Relaxed point defects in CoSn (P6/mmm)

Each is one defect in a periodic cell, named by the atoms that it adds and removes. Nearby atoms may have rearranged, and its site needn't be the most stable one. Unless it was free, the lattice is the bulk crystal's, which may come from another functional.

One Co vacancy (Co23Sn24, net moment 2.3 μB), relaxed in r2SCAN:
47
Lattice="2.5847 -4.4768 -8.5827 2.5847 -4.4768 8.5827 -10.5962 -0.1486 0" pbc="T T T"
Co 3.877 -6.715 -4.259
Co -5.356 -4.584 -4.303
Sn -2.713 -4.551 -4.291
Co -0.071 -4.519 -4.28
Sn 2.585 -4.477 -4.291
Co -6.648 -2.347 -4.28
Co -4.006 -2.313 -4.291
Co -1.364 -2.279 -4.28
Sn -0.018 -2.995 -2.153
Sn -7.994 -1.631 -2.153
Sn -2.751 -7.542 -2.139
Sn 2.585 -7.461 -2.116
Sn -5.427 -6.118 -2.116
Sn -0.091 -6.037 -2.139
Sn -5.322 -3.088 -2.139
Sn -2.689 -1.537 -2.139
Sn -0.126 -9.026 0
Co 2.546 -8.981 0
Sn 5.14 -8.903 0
Co -4.092 -6.844 0
Co -1.421 -6.79 0
Co 1.249 -6.735 0
Co -5.388 -4.598 0
Sn -2.716 -4.553 0
Co -0.057 -4.504 0
Sn 2.614 -4.528 0
Co -6.667 -2.351 0
Co -4.006 -2.313 0
Co -1.345 -2.274 0
Co 1.292 -2.238 0
Co -7.954 -0.121 0
Sn -2.751 -7.542 2.139
Sn 2.585 -7.461 2.116
Sn -5.427 -6.118 2.116
Sn -0.091 -6.037 2.139
Sn -5.322 -3.088 2.139
Sn -2.689 -1.537 2.139
Sn -0.018 -2.995 2.153
Sn -7.994 -1.631 2.153
Co 3.877 -6.715 4.259
Co -5.356 -4.584 4.303
Sn -2.713 -4.551 4.291
Co -0.071 -4.519 4.28
Sn 2.585 -4.477 4.291
Co -6.648 -2.347 4.28
Co -4.006 -2.313 4.291
Co -1.364 -2.279 4.28

One Sn vacancy (Co24Sn23), relaxed in r2SCAN:
47
Lattice="2.5847 -4.4768 -8.5827 2.5847 -4.4768 8.5827 -10.5962 -0.1486 0" pbc="T T T"
Sn -2.719 -4.554 -8.531
Co 1.223 -6.739 -4.309
Sn -8.011 -4.588 -4.34
Co -5.371 -4.559 -4.319
Sn -2.719 -4.554 -4.342
Co -0.068 -4.497 -4.297
Co -1.344 -2.287 -4.297
Co -9.3 -2.385 -4.169
Sn 2.546 -7.484 -2.177
Sn -5.406 -6.105 -2.222
Sn -2.731 -7.546 -2.145
Sn -0.104 -6.029 -2.146
Sn -5.316 -3.069 -2.145
Sn -0.038 -3.007 -2.114
Sn -7.99 -1.629 -2.069
Sn -2.689 -1.553 -2.146
Co -6.715 -6.861 -0.121
Sn -5.427 -9.065 0.049
Co -2.786 -9.036 0.028
Co 2.517 -8.974 0.006
Co -4.118 -6.755 -0.039
Co -1.428 -6.79 0.017
Co 1.241 -6.764 0.006
Co -5.324 -4.666 -0.039
Sn -7.979 -4.644 0.049
Sn -2.709 -4.549 0.046
Co -0.055 -4.525 0.018
Co -6.634 -2.372 0.028
Co -4.01 -2.318 0.017
Co -1.362 -2.262 0.018
Co 1.293 -2.238 0.033
Sn -2.938 -7.417 2.146
Sn 2.824 -7.323 2.146
Sn -0.077 -6.09 2.146
Sn -5.308 -3.312 2.146
Sn -0.034 -3.004 2.146
Sn -7.94 -1.6 2.146
Sn -2.728 -1.499 2.146
Sn -7.979 -4.644 4.242
Sn -2.709 -4.549 4.246
Co -4.118 -6.754 4.33
Co -1.428 -6.79 4.275
Co -5.323 -4.666 4.33
Co -0.055 -4.525 4.274
Co -6.633 -2.372 4.263
Co -4.01 -2.319 4.275
Co 1.293 -2.238 4.259
